Relaxed surfaces of CsNb16Si4Se8Te8 (P4/m)

Miller indices refer to the conventional cell with roughly a = 10.0 Å, c = 9.6 Å. A slab's termination, or an adsorbate's site, needn't be the most stable one. Unless it was free, the lattice is the bulk crystal's, which may come from another functional.

A (110) slab (2 Cs, 32 Nb, 16 Se, 8 Si and 16 Te atoms), relaxed in r2SCAN+rVV10 with the first 32 atoms held:
74
Lattice="9.5373 0 0 0 14.0884 0 0 0 31.0881" pbc="T T F"
Nb 4.769 11.888 12.646
Nb 0 11.89 12.653
Te 2.387 10.256 13.108
Te 7.15 10.256 13.108
Nb 2.386 2.032 13.161
Nb 7.152 2.032 13.161
Se 0 3.241 13.803
Se 4.769 3.23 13.812
Nb 2.386 12.949 14.054
Nb 7.152 12.949 14.054
Nb 0 0.631 14.221
Nb 4.769 0.624 14.222
Te 2.387 5.958 15.234
Te 7.15 5.958 15.234
Se 0 12.307 15.263
Se 4.769 12.298 15.252
Se 0 8.825 15.825
Se 4.769 8.835 15.836
Te 2.387 1.087 15.854
Te 7.15 1.087 15.854
Nb 0 6.413 16.867
Nb 4.769 6.421 16.866
Nb 2.386 8.183 17.034
Nb 7.152 8.183 17.034
Se 0 3.803 17.285
Se 4.769 3.814 17.276
Nb 2.386 5.012 17.927
Nb 7.152 5.012 17.927
Te 2.387 10.876 17.98
Te 7.15 10.876 17.98
Nb 0 9.243 18.435
Nb 4.769 9.244 18.442
Te 2.383 13.006 8.205
Te 7.154 13.006 8.205
Se 0 1.798 8.783
Se 4.769 1.807 8.785
Nb 0 13.459 9.822
Nb 4.769 13.466 9.82
Nb 2.383 1.137 9.992
Nb 7.154 1.137 9.992
Se 0 10.835 10.227
Se 4.769 10.85 10.218
Te 2.384 3.84 10.945
Te 7.154 3.84 10.945
Nb 2.388 12.063 10.891
Nb 7.15 12.063 10.891
Nb 0 2.195 11.392
Nb 4.769 2.197 11.397
Si 1.196 0 12.023
Si 3.574 0.002 12.022
Si 5.963 0.002 12.022
Si 8.341 0 12.023
Cs 0 7.052 12.318
Cs 0 14.08 18.771
Si 1.196 7.044 19.065
Si 3.574 7.042 19.066
Si 5.963 7.042 19.066
Si 8.341 7.044 19.065
Nb 0 4.849 19.696
Nb 4.769 4.847 19.691
Te 2.384 3.205 20.143
Te 7.154 3.205 20.143
Nb 2.388 9.07 20.197
Nb 7.15 9.07 20.197
Se 0 10.297 20.861
Se 4.769 10.282 20.87
Nb 2.383 5.908 21.096
Nb 7.154 5.908 21.096
Nb 0 7.673 21.267
Nb 4.769 7.667 21.268
Se 0 5.247 22.305
Se 4.769 5.237 22.303
Te 2.383 8.127 22.883
Te 7.154 8.127 22.883

A (100) slab (4 Cs, 64 Nb, 32 Se, 16 Si and 32 Te atoms), relaxed in r2SCAN+rVV10:
148
Lattice="9.962 0 0 0 19.0747 0 0 0 36.3041" pbc="T T F"
Cs 9.903 0 8.764
Se 3.879 0 9.589
Se 3.913 4.766 9.597
Se 3.916 9.537 9.605
Se 3.913 14.308 9.597
Te 6.866 2.384 9.667
Te 6.88 7.153 9.692
Te 6.88 11.922 9.692
Te 6.866 16.691 9.667
Nb 4.3 2.391 10.933
Nb 4.308 7.157 10.932
Nb 4.308 11.917 10.932
Nb 4.3 16.684 10.933
Nb 6.03 0 11.155
Nb 6.047 4.774 11.16
Nb 6.052 9.537 11.16
Nb 6.047 14.3 11.16
Te 1.457 2.4 11.268
Te 1.469 7.155 11.254
Te 1.469 11.919 11.254
Te 1.457 16.674 11.268
Nb 2.945 0 12.065
Se 8.485 0 12.12
Nb 2.951 4.778 12.058
Se 8.489 4.764 12.129
Nb 2.947 9.537 12.06
Se 8.493 9.537 12.134
Nb 2.951 14.296 12.058
Se 8.489 14.311 12.129
Nb 7.178 2.389 12.516
Nb 7.189 7.155 12.524
Nb 7.189 11.919 12.524
Nb 7.178 16.686 12.516
Si 4.946 1.199 13.166
Si 4.947 3.579 13.164
Si 4.952 5.969 13.167
Si 4.951 8.344 13.166
Si 4.951 10.731 13.166
Si 4.952 13.106 13.167
Si 4.947 15.496 13.164
Si 4.946 17.876 13.166
Nb 2.716 2.389 13.814
Nb 2.719 7.153 13.81
Nb 2.719 11.922 13.81
Nb 2.716 16.686 13.814
Se 1.405 0 14.212
Se 1.407 4.769 14.199
Se 1.406 9.537 14.212
Se 1.407 14.306 14.199
Nb 6.949 0 14.26
Nb 6.949 4.767 14.268
Nb 6.952 9.537 14.269
Nb 6.949 14.307 14.268
Te 8.434 2.384 15.082
Te 8.436 7.146 15.094
Te 8.436 11.928 15.094
Te 8.434 16.691 15.082
Nb 3.851 0 15.171
Nb 3.847 4.769 15.167
Nb 3.853 9.537 15.172
Nb 3.847 14.305 15.167
Nb 5.59 2.387 15.401
Nb 5.591 7.152 15.405
Nb 5.591 11.923 15.405
Nb 5.59 16.688 15.401
Se 6 0 16.71
Te 3.026 2.386 16.658
Se 5.986 4.765 16.712
Te 3.027 7.149 16.659
Se 5.998 9.537 16.719
Te 3.027 11.926 16.659
Se 5.986 14.309 16.712
Te 3.026 16.688 16.658
Cs 0.001 9.537 18.139
Cs 9.961 0 18.165
Se 3.964 0 19.585
Te 6.935 2.388 19.645
Se 3.976 4.772 19.592
Te 6.936 7.151 19.646
Se 3.963 9.537 19.594
Te 6.936 11.924 19.646
Se 3.976 14.303 19.592
Te 6.935 16.686 19.645
Nb 4.371 2.385 20.899
Nb 4.372 7.151 20.903
Nb 4.372 11.924 20.903
Nb 4.371 16.689 20.899
Nb 6.109 0 21.132
Nb 6.115 4.768 21.137
Nb 6.111 9.537 21.133
Nb 6.115 14.307 21.137
Te 1.526 2.391 21.21
Te 1.528 7.154 21.222
Te 1.528 11.921 21.222
Te 1.526 16.684 21.21
Nb 3.01 0 22.035
Nb 3.014 4.77 22.036
Nb 3.013 9.537 22.044
Nb 3.014 14.305 22.036
Se 8.556 0 22.092
Se 8.555 4.769 22.105
Se 8.557 9.537 22.092
Se 8.555 14.306 22.105
Nb 7.243 2.384 22.494
Nb 7.247 7.149 22.491
Nb 7.247 11.926 22.491
Nb 7.243 16.69 22.494
Si 5.011 1.194 23.138
Si 5.01 3.568 23.137
Si 5.015 5.958 23.14
Si 5.016 8.339 23.138
Si 5.016 10.736 23.138
Si 5.015 13.116 23.14
Si 5.01 15.506 23.137
Si 5.011 17.881 23.138
Nb 2.773 2.382 23.78
Nb 2.784 7.148 23.788
Nb 2.784 11.926 23.788
Nb 2.773 16.693 23.78
Se 1.469 0 24.17
Nb 7.015 0 24.244
Se 1.473 4.773 24.175
Nb 7.011 4.759 24.247
Se 1.478 9.537 24.185
Nb 7.017 9.537 24.239
Se 1.473 14.301 24.175
Nb 7.011 14.316 24.247
Te 8.505 7.137 25.036
Te 8.505 11.938 25.036
Nb 3.91 0 25.144
Te 8.493 2.382 25.05
Nb 3.915 4.763 25.144
Nb 3.932 9.537 25.149
Nb 3.915 14.312 25.144
Te 8.493 16.692 25.05
Nb 5.654 2.38 25.372
Nb 5.662 7.147 25.372
Nb 5.662 11.928 25.372
Nb 5.654 16.695 25.372
Te 3.082 2.385 26.612
Te 3.096 7.153 26.637
Te 3.096 11.921 26.637
Te 3.082 16.69 26.612
Se 6.046 0 26.699
Se 6.049 4.771 26.707
Se 6.083 9.537 26.715
Se 6.049 14.304 26.707
Cs 0.059 9.537 27.54

A (120) slab (3 Cs, 48 Nb, 24 Se, 12 Si and 24 Te atoms), relaxed in r2SCAN+rVV10 with the first 62 atoms held:
111
Lattice="9.5373 0 0 0 22.2758 0 0 0 32.5668" pbc="T T F"
Se 0 2.892 12.645
Se 4.769 2.905 12.653
Te 2.387 22.261 12.992
Te 7.15 22.261 12.992
Nb 0 13.707 13.122
Nb 4.769 13.703 13.116
Nb 0 16.887 13.715
Nb 4.769 16.88 13.718
Nb 2.386 2.666 13.996
Nb 7.152 2.666 13.996
Te 2.387 5.519 14.041
Te 7.15 5.519 14.041
Cs 0 8.91 14.056
Te 2.387 12.301 14.071
Te 7.15 12.301 14.071
Nb 2.386 15.155 14.116
Nb 7.152 15.155 14.116
Nb 0 0.934 14.397
Nb 4.769 0.94 14.393
Nb 0 4.114 14.99
Nb 4.769 4.118 14.996
Te 2.387 17.836 15.12
Te 7.15 17.836 15.12
Se 0 14.928 15.466
Se 4.769 14.916 15.459
Se 0 20.865 15.619
Se 4.769 20.873 15.606
Nb 2.386 22.216 15.845
Nb 7.152 22.216 15.845
Si 1.196 2.228 16.283
Si 3.574 2.228 16.283
Si 5.963 2.228 16.283
Si 8.341 2.228 16.283
Nb 2.386 4.515 16.721
Nb 7.152 4.515 16.721
Se 0 5.866 16.948
Se 4.769 5.858 16.96
Se 0 11.803 17.1
Se 4.769 11.815 17.108
Te 2.387 8.895 17.447
Te 7.15 8.895 17.447
Nb 0 0.341 17.577
Nb 4.769 0.338 17.571
Nb 0 3.521 18.17
Nb 4.769 3.515 18.173
Nb 2.386 11.576 18.451
Nb 7.152 11.576 18.451
Te 2.387 14.43 18.496
Te 7.15 14.43 18.496
Cs 0 17.821 18.511
Te 2.387 21.212 18.526
Te 7.15 21.212 18.526
Nb 2.386 1.789 18.571
Nb 7.152 1.789 18.571
Nb 4.769 9.85 18.848
Nb 0 9.844 18.852
Nb 0 13.024 19.445
Nb 4.769 13.028 19.451
Te 2.387 4.47 19.575
Te 7.15 4.47 19.575
Se 0 1.563 19.922
Se 4.769 1.551 19.914
Se 0 16.264 8.186
Se 4.769 16.273 8.183
Te 2.383 13.348 8.549
Te 7.154 13.348 8.549
Nb 2.382 16.017 9.542
Nb 7.155 16.017 9.542
Te 2.388 18.88 9.578
Te 7.149 18.88 9.578
Nb 0 14.292 9.941
Nb 4.769 14.299 9.938
Cs 0 21.969 10.087
Nb 0 17.465 10.535
Nb 4.769 17.47 10.538
Se 4.769 11.945 11.144
Se 0 11.931 11.157
Nb 2.388 13.309 11.397
Nb 7.149 13.309 11.397
Si 1.196 15.588 11.83
Si 3.574 15.59 11.829
Si 5.963 15.59 11.829
Si 8.341 15.588 11.83
Nb 2.388 17.876 12.261
Nb 7.149 17.876 12.261
Se 0 19.225 12.501
Se 4.769 19.219 12.5
Se 0 7.51 20.07
Se 4.769 7.513 20.066
Nb 2.384 8.851 20.304
Nb 7.154 8.851 20.304
Si 1.195 11.139 20.741
Si 3.574 11.137 20.741
Si 5.963 11.137 20.741
Si 8.342 11.139 20.741
Nb 2.388 13.423 21.169
Nb 7.149 13.423 21.169
Se 0 14.802 21.405
Se 4.769 14.788 21.419
Nb 0 9.255 22.036
Nb 4.769 9.254 22.036
Nb 0 12.442 22.628
Nb 4.769 12.437 22.631
Te 2.384 7.859 22.972
Te 7.153 7.859 22.972
Nb 2.384 10.714 23.026
Nb 7.153 10.714 23.026
Te 2.383 13.389 24.014
Te 7.155 13.389 24.014
Se 0 10.469 24.379
Se 4.769 10.463 24.382

A (210) slab (3 Cs, 48 Nb, 24 Se, 12 Si and 24 Te atoms), relaxed in r2SCAN+rVV10 with the first 62 atoms held:
111
Lattice="9.5373 0 0 0 22.2758 0 0 0 33.2481" pbc="T T F"
Te 2.387 11.319 12.645
Te 7.15 11.319 12.645
Nb 2.386 18.325 13.736
Nb 7.152 18.325 13.736
Se 0 8.626 13.909
Se 4.769 8.64 13.904
Nb 2.386 21.616 13.892
Nb 7.152 21.616 13.892
Se 0 13.853 14.112
Se 4.769 13.858 14.126
Nb 0 11.235 14.339
Nb 4.769 11.242 14.34
Cs 0 4.455 14.396
Nb 4.769 19.944 14.453
Nb 0 19.951 14.454
Se 0 17.334 14.681
Se 4.769 17.328 14.667
Se 0 0.284 14.884
Se 4.769 0.271 14.889
Nb 2.386 9.571 14.901
Nb 7.152 9.571 14.901
Nb 2.386 12.861 15.057
Nb 7.152 12.861 15.057
Te 2.387 19.867 16.148
Te 7.15 19.867 16.148
Te 2.387 7.159 16.443
Te 7.15 7.159 16.443
Nb 0 8.852 16.527
Nb 4.769 8.853 16.52
Si 1.196 11.138 16.624
Si 3.574 11.138 16.624
Si 5.963 11.138 16.624
Si 8.341 11.138 16.624
Nb 0 13.423 16.721
Nb 4.769 13.422 16.728
Te 2.387 15.117 16.805
Te 7.15 15.117 16.805
Te 2.387 2.409 17.1
Te 7.15 2.409 17.1
Nb 2.386 9.415 18.191
Nb 7.152 9.415 18.191
Nb 2.386 12.705 18.347
Nb 7.152 12.705 18.347
Se 0 21.992 18.365
Se 4.769 22.005 18.359
Se 0 4.942 18.567
Se 4.769 4.948 18.581
Nb 0 2.324 18.794
Nb 4.769 2.332 18.795
Nb 0 11.041 18.91
Nb 4.769 11.034 18.909
Cs 0 17.821 18.852
Se 0 8.423 19.136
Se 4.769 8.418 19.122
Se 0 13.65 19.339
Se 4.769 13.636 19.344
Nb 2.386 0.66 19.356
Nb 7.152 0.66 19.356
Nb 2.386 3.951 19.512
Nb 7.152 3.951 19.512
Te 2.387 10.957 20.603
Te 7.15 10.957 20.603
Te 2.383 20.222 8.204
Te 7.155 20.222 8.204
Se 0 17.517 9.437
Se 4.769 17.543 9.431
Se 0 0.497 9.661
Se 4.769 0.507 9.666
Nb 0 20.142 9.882
Nb 4.769 20.151 9.883
Cs 0 13.607 10.467
Nb 2.388 18.482 10.458
Nb 7.149 18.482 10.458
Nb 2.383 21.765 10.6
Nb 7.154 21.765 10.6
Te 2.4 16.072 12.012
Te 7.137 16.072 12.012
Nb 0 17.767 12.07
Nb 4.769 17.77 12.062
Si 1.196 20.049 12.17
Si 8.341 20.049 12.17
Si 3.574 20.052 12.171
Si 5.964 20.052 12.171
Nb 0 0.053 12.263
Nb 4.769 0.055 12.269
Te 2.385 1.755 12.355
Te 7.152 1.755 12.355
Te 2.386 20.516 20.882
Te 7.151 20.516 20.882
Nb 0 22.219 20.981
Nb 4.769 22.219 20.976
Si 1.196 2.228 21.08
Si 3.574 2.227 21.081
Si 5.964 2.227 21.081
Si 8.342 2.228 21.08
Nb 0 4.515 21.183
Nb 4.769 4.514 21.187
Te 2.383 6.196 21.255
Te 7.154 6.196 21.255
Nb 2.384 0.499 22.645
Nb 7.154 0.499 22.645
Nb 2.384 3.79 22.799
Nb 7.153 3.79 22.799
Nb 0 2.115 23.367
Nb 4.769 2.114 23.367
Se 0 21.758 23.579
Se 4.769 21.756 23.575
Se 0 4.72 23.812
Se 4.769 4.719 23.817
Te 2.384 2.034 25.042
Te 7.153 2.034 25.042

A (100) slab (2 Cs, 32 Nb, 16 Se, 8 Si and 16 Te atoms), relaxed in r2SCAN+rVV10 with the first 37 atoms held:
74
Lattice="9.5373 0 0 0 9.962 0 0 0 34.8744" pbc="T T F"
Se 0 1.43 12.774
Se 4.769 1.431 12.76
Nb 0 6.982 12.85
Nb 4.769 6.978 12.856
Nb 0 3.872 13.742
Nb 4.769 3.866 13.738
Te 2.387 8.459 13.683
Te 7.15 8.459 13.683
Nb 2.386 5.612 13.984
Nb 7.152 5.612 13.984
Te 2.387 3.04 15.219
Te 7.15 3.04 15.219
Se 0 6.014 15.293
Se 4.769 5.999 15.292
Cs 0 0 16.722
Se 0 3.948 18.152
Se 4.769 3.963 18.153
Te 2.387 6.922 18.226
Te 7.15 6.922 18.226
Nb 2.386 4.35 19.461
Nb 7.152 4.35 19.461
Nb 0 6.09 19.703
Nb 4.769 6.096 19.707
Te 2.387 1.503 19.762
Te 7.15 1.503 19.762
Nb 0 2.98 20.595
Nb 4.769 2.984 20.589
Se 0 8.532 20.671
Se 4.769 8.531 20.685
Nb 2.386 7.223 21.072
Nb 7.152 7.223 21.072
Si 1.196 4.981 21.703
Si 3.574 4.981 21.703
Si 5.963 4.981 21.703
Si 8.341 4.981 21.703
Nb 2.386 2.739 22.335
Nb 7.152 2.739 22.335
Se 0 3.959 8.176
Se 4.769 3.963 8.172
Te 2.384 6.924 8.276
Te 7.154 6.924 8.276
Nb 2.384 4.347 9.499
Nb 7.153 4.347 9.499
Nb 0 6.091 9.736
Nb 4.769 6.092 9.736
Te 2.382 1.506 9.814
Te 7.155 1.506 9.814
Nb 0 2.977 10.624
Nb 4.769 2.979 10.62
Se 0 8.527 10.719
Se 4.769 8.527 10.725
Nb 2.384 7.225 11.107
Nb 7.154 7.225 11.107
Si 1.195 4.981 11.738
Si 3.574 4.981 11.737
Si 5.963 4.981 11.737
Si 8.342 4.981 11.738
Nb 2.387 2.741 12.372
Nb 7.15 2.741 12.372
Se 0 1.435 22.729
Se 4.769 1.436 22.725
Nb 0 6.979 22.814
Nb 4.769 6.972 22.821
Te 2.402 8.465 23.625
Te 7.135 8.465 23.625
Nb 0 3.886 23.708
Nb 4.769 3.874 23.701
Nb 2.386 5.618 23.941
Nb 7.151 5.618 23.941
Te 2.387 3.044 25.19
Te 7.15 3.044 25.19
Se 0 6.031 25.285
Se 4.769 6 25.281
Cs 0 0.035 26.066

A (112) slab (5 Cs, 80 Nb, 40 Se, 20 Si and 40 Te atoms), relaxed in r2SCAN+rVV10:
185
Lattice="14.0884 0 0 0 17.0131 0 0 0 40.4255" pbc="T T F"
Te 0.902 0.836 8.023
Nb 12.846 16.874 9.437
Te 10.362 15.668 9.665
Nb 2.035 16.2 9.906
Se 5.489 10.758 10.513
Se 12.164 2.081 10.565
Te 3.7 14.153 10.724
Nb 0.543 1.209 11.098
Nb 7.781 9.693 11.129
Si 14.072 15.535 11.13
Se 3.211 1.022 11.302
Si 7.046 7.268 11.267
Nb 11.996 14.175 11.332
Se 10.335 9.322 11.491
Nb 1.245 13.497 11.811
Nb 4.975 8.6 11.88
Nb 11.887 16.885 12.046
Te 0.968 3.949 12.108
Te 8.41 12.389 12.112
Te 13.153 11.875 12.336
Cs 7.102 16.118 12.501
Nb 9.124 7.375 12.726
Nb 2.186 15.978 12.678
Nb 6.059 11.051 13.085
Nb 12.896 2.42 13.185
Si 14.081 0.087 13.313
Se 3.741 6.769 13.253
Si 7.047 8.685 13.332
Nb 6.293 6.277 13.48
Te 3.308 10.43 13.457
Se 10.871 14.923 13.52
Nb 1.973 1.766 13.641
Nb 13.526 14.635 13.62
Nb 9.131 10.157 13.702
Te 10.212 1.598 13.763
Se 8.59 5.315 14.238
Se 1.897 13.852 14.27
Se 12.202 4.76 14.441
Se 5.446 13.443 14.374
Nb 4.951 8.513 14.826
Te 3.866 17.007 14.872
Nb 0.563 3.993 15.015
Te 10.775 8.23 14.984
Nb 7.802 12.458 15.046
Nb 12.102 16.84 15.005
Se 3.18 3.699 15.171
Si 14.084 1.477 15.288
Si 7.048 10.011 15.268
Nb 8.051 7.605 15.447
Se 10.389 12.007 15.362
Nb 1.185 16.191 15.455
Nb 4.897 11.307 15.827
Nb 11.869 2.634 15.969
Te 0.979 6.691 16.059
Te 8.31 15.147 16.129
Cs 14.038 10.664 16.239
Te 5.725 6.244 16.342
Te 13.11 14.641 16.536
Nb 2.221 1.711 16.603
Nb 9.202 10.061 16.677
Nb 12.894 5.153 17.101
Se 3.704 9.366 17.149
Nb 6.009 13.755 17.077
Se 10.917 0.615 17.344
Si 0.002 2.844 17.257
Si 7.047 11.357 17.252
Nb 6.294 8.903 17.464
Te 3.276 13.068 17.534
Nb 13.53 0.349 17.553
Nb 2 4.49 17.556
Te 10.231 4.326 17.691
Nb 9.129 12.89 17.665
Se 8.647 7.927 18.139
Se 1.886 16.566 18.073
Se 12.216 7.486 18.409
Se 5.405 16.11 18.352
Te 3.862 2.709 18.8
Nb 4.962 11.174 18.828
Nb 12.092 2.526 18.914
Te 10.817 10.976 18.942
Nb 0.567 6.682 18.956
Nb 7.772 15.164 18.997
Si 0.001 4.184 19.223
Se 3.186 6.401 19.15
Si 7.045 12.695 19.222
Se 10.359 14.724 19.296
Nb 1.194 1.863 19.368
Nb 8.084 10.309 19.418
Nb 4.874 13.97 19.804
Nb 11.875 5.327 19.892
Te 0.982 9.384 19.989
Te 8.31 0.818 20.08
Cs 7.044 4.86 20.213
Te 5.778 8.901 20.346
Te 13.107 0.335 20.437
Nb 2.214 4.392 20.534
Nb 9.215 12.763 20.621
Nb 6.005 16.424 21.008
Nb 12.894 7.856 21.057
Se 3.729 12.008 21.129
Si -0.001 5.536 21.202
Si 7.043 14.037 21.203
Se 10.902 3.318 21.275
Nb 6.316 11.569 21.428
Nb 13.521 3.038 21.47
Nb 1.997 7.193 21.511
Te 3.272 15.756 21.484
Te 10.227 7.011 21.626
Nb 9.126 15.558 21.598
Se 1.872 2.233 22.017
Se 8.684 10.622 22.073
Se 5.441 1.793 22.287
Se 12.203 10.166 22.352
Te 3.858 5.394 22.735
Nb 4.959 13.842 22.761
Nb 12.089 5.23 22.87
Nb 0.558 9.371 22.873
Te 10.813 13.665 22.892
Nb 7.795 0.817 22.962
Se 3.171 9.104 23.081
Si 14.087 6.875 23.169
Si 7.041 15.376 23.173
Se 10.384 0.353 23.276
Nb 1.194 4.566 23.325
Nb 8.08 12.978 23.349
Nb 4.887 16.671 23.748
Nb 11.868 8.009 23.823
Te 0.979 12.092 23.889
Te 8.364 3.475 24.083
Cs 0.05 16.068 24.186
Te 5.778 11.585 24.296
Te 13.109 3.029 24.366
Nb 2.22 7.086 24.457
Nb 9.191 15.425 24.598
Nb 6.037 2.115 24.979
Nb 12.903 10.541 24.97
Si 0.004 8.242 25.138
Se 3.699 14.725 25.063
Si 7.041 16.721 25.158
Se 10.908 6.02 25.254
Te 3.313 1.489 25.442
Nb 13.526 5.726 25.411
Nb 1.986 9.893 25.42
Nb 6.286 14.274 25.379
Nb 9.138 1.206 25.6
Te 10.223 9.726 25.553
Se 1.886 4.96 25.985
Se 8.643 13.29 26.051
Se 5.499 4.405 26.187
Se 12.192 12.88 26.156
Te 3.876 8.122 26.662
Nb 4.957 16.576 26.723
Nb 12.115 7.953 26.785
Nb 0.562 12.098 26.806
Nb 7.796 3.443 26.945
Se 3.218 11.81 26.905
Te 10.781 16.303 26.968
Si 7.041 1.034 27.094
Si 0.007 9.632 27.112
Se 10.348 2.951 27.173
Nb 1.192 7.3 27.24
Nb 8.03 15.682 27.341
Nb 4.964 2.345 27.699
Nb 11.903 10.754 27.748
Cs 6.986 10.614 27.925
Te 0.935 14.858 28.09
Te 13.121 5.771 28.318
Te 5.679 14.343 28.314
Nb 2.202 9.848 28.379
Nb 9.113 1.12 28.546
Nb 12.844 13.236 28.615
Se 3.754 0.397 28.935
Se 10.877 8.698 29.124
Nb 2.092 12.557 29.093
Si 7.043 2.451 29.159
Nb 6.307 0.027 29.296
Nb 13.545 8.51 29.328
Si 0.016 11.197 29.295
Te 10.389 12.579 29.702
Se 1.924 7.639 29.86
Se 8.6 15.975 29.912
Nb 12.053 10.533 30.52
Te 3.726 11.065 30.76
Nb 1.243 9.859 30.988
Te 13.187 8.884 32.402

A (102) slab (3 Cs, 48 Nb, 24 Se, 12 Si and 24 Te atoms), relaxed in r2SCAN+rVV10 with the first 45 atoms held:
111
Lattice="9.962 0 0 0 22.0891 0 0 0 30.1707" pbc="T T F"
Nb 6.09 6.806 12.709
Nb 6.096 17.854 12.707
Si 4.981 9.127 12.923
Si 4.981 20.171 12.922
Nb 5.612 0.617 13.026
Nb 5.612 11.663 13.029
Te 8.459 0.345 13.155
Te 8.459 11.392 13.16
Se 3.948 5.407 13.378
Se 3.963 16.453 13.378
Nb 2.739 10.21 13.724
Nb 2.739 21.254 13.722
Cs 0 4.118 13.995
Nb 7.223 9.071 14.269
Nb 7.223 20.115 14.267
Se 6.014 2.828 14.613
Se 5.999 13.872 14.613
Te 1.503 7.89 14.836
Te 1.503 18.932 14.831
Nb 4.35 7.618 14.965
Nb 4.35 18.662 14.962
Si 4.981 10.154 15.069
Si 4.981 21.198 15.067
Nb 3.872 1.43 15.282
Nb 3.866 12.471 15.284
Te 6.922 6.504 15.5
Te 6.922 17.546 15.495
Se 1.43 0.556 15.7
Nb 6.982 0.625 15.667
Se 1.431 11.588 15.706
Nb 6.978 11.675 15.665
Nb 2.984 9.664 16.627
Se 8.531 9.751 16.586
Nb 2.98 20.714 16.625
Se 8.532 20.783 16.592
Te 3.04 3.793 16.798
Te 3.04 14.835 16.793
Nb 6.096 8.869 17.008
Nb 6.09 19.909 17.01
Si 4.981 0.141 17.225
Si 4.981 11.185 17.224
Nb 5.612 2.678 17.33
Nb 5.612 13.721 17.327
Te 8.459 2.407 17.461
Te 8.459 13.449 17.456
Te 3.201 21.438 7.939
Te 3.165 10.478 7.995
Te 8.347 20.104 8.609
Te 8.366 9.099 8.653
Nb 5.668 9.725 8.915
Nb 5.683 20.766 8.913
Nb 2.689 8.281 9.61
Nb 2.698 19.316 9.604
Cs 9.959 12.734 9.939
Te 1.659 16.81 10.149
Te 1.633 5.797 10.203
Nb 7.313 7.066 10.212
Nb 7.316 18.12 10.205
Se 6.033 0.806 10.312
Se 6.049 11.861 10.31
Si 4.997 7.933 10.482
Si 5.001 18.987 10.494
Te 6.839 15.48 10.841
Te 6.831 4.435 10.888
Nb 4.319 5.586 10.876
Nb 4.331 16.635 10.869
Nb 3.911 10.383 10.975
Nb 3.905 21.422 10.98
Se 1.398 9.576 11.427
Nb 6.965 9.58 11.373
Se 1.404 20.604 11.416
Nb 6.968 20.631 11.381
Nb 3.009 7.632 12.299
Nb 3.014 18.672 12.309
Se 8.587 18.728 12.347
Se 8.588 7.68 12.355
Te 3.046 1.75 12.452
Te 3.054 12.806 12.451
Se 3.956 7.466 17.689
Se 3.938 18.508 17.699
Nb 2.757 1.246 18.031
Nb 2.762 12.299 18.026
Cs 9.894 17.35 18.032
Nb 7.209 0.099 18.582
Nb 7.21 11.144 18.576
Se 6.016 4.81 18.838
Se 6.056 15.861 18.84
Te 1.523 10.033 19.173
Te 1.517 21.061 19.173
Si 4.984 1.172 19.328
Nb 4.343 9.714 19.266
Si 4.985 12.215 19.324
Nb 4.346 20.758 19.271
Nb 3.929 3.452 19.604
Nb 3.954 14.509 19.593
Te 6.895 8.622 19.842
Te 6.899 19.653 19.847
Se 1.502 2.596 19.934
Se 1.509 13.685 19.927
Nb 6.92 2.663 19.975
Nb 6.932 13.692 19.977
Se 8.476 0.75 20.816
Se 8.481 11.783 20.815
Nb 3.062 0.747 20.914
Nb 3.053 11.803 20.904
Nb 6.038 11.011 21.282
Nb 6.041 22.062 21.284
Si 4.99 2.265 21.582
Si 4.994 13.308 21.575
Se 3.958 9.558 21.882
Se 3.969 20.592 21.889

A (001) slab (2 Cs, 32 Nb, 16 Se, 8 Si and 16 Te atoms), relaxed in r2SCAN+rVV10 with the first 37 atoms held:
74
Lattice="9.962 0 0 0 9.962 0 0 0 34.26" pbc="T T F"
Cs 0 0 12.959
Se 3.948 1.43 12.959
Nb 6.09 2.98 12.959
Nb 2.98 3.872 12.959
Se 8.532 3.948 12.959
Se 1.43 6.014 12.959
Nb 6.982 6.09 12.959
Nb 3.872 6.982 12.959
Se 6.014 8.532 12.959
Si 4.981 4.981 14.155
Te 6.922 1.503 15.346
Nb 4.35 2.739 15.344
Te 1.503 3.04 15.346
Nb 7.223 4.35 15.344
Nb 2.739 5.612 15.344
Te 8.459 6.922 15.346
Nb 5.612 7.223 15.344
Te 3.04 8.459 15.346
Si 4.981 4.981 16.533
Se 3.963 1.431 17.727
Nb 6.096 2.984 17.727
Nb 2.984 3.866 17.727
Se 8.531 3.963 17.727
Se 1.431 5.999 17.727
Nb 6.978 6.096 17.727
Nb 3.866 6.978 17.727
Se 5.999 8.531 17.727
Si 4.981 4.981 18.922
Te 6.922 1.503 20.109
Nb 4.35 2.739 20.11
Te 1.503 3.04 20.109
Nb 7.223 4.35 20.11
Nb 2.739 5.612 20.11
Te 8.459 6.922 20.109
Nb 5.612 7.223 20.11
Te 3.04 8.459 20.109
Si 4.981 4.981 21.3
Se 3.949 1.63 7.841
Se 8.332 3.949 7.841
Se 1.63 6.013 7.841
Se 6.013 8.332 7.841
Nb 6.081 2.912 8.387
Nb 2.912 3.881 8.387
Nb 7.05 6.081 8.387
Nb 3.881 7.05 8.387
Si 4.981 4.981 9.209
Te 6.888 1.429 10.6
Nb 4.332 2.789 10.568
Te 1.429 3.075 10.6
Nb 7.173 4.332 10.568
Nb 2.789 5.63 10.568
Te 8.533 6.888 10.6
Nb 5.63 7.173 10.568
Te 3.075 8.533 10.6
Si 4.981 4.981 11.724
Cs 0 0 22.527
Nb 6.095 2.975 22.517
Nb 2.975 3.867 22.517
Nb 6.987 6.095 22.517
Nb 3.867 6.987 22.517
Se 3.957 1.432 22.552
Se 8.53 3.957 22.552
Se 1.432 6.005 22.552
Se 6.005 8.53 22.552
Si 4.981 4.981 23.654
Nb 4.378 2.794 24.827
Nb 7.168 4.378 24.827
Nb 2.794 5.584 24.827
Nb 5.584 7.168 24.827
Te 6.913 1.563 24.878
Te 1.563 3.049 24.878
Te 8.399 6.913 24.878
Te 3.049 8.399 24.878
Si 4.981 4.981 26.079
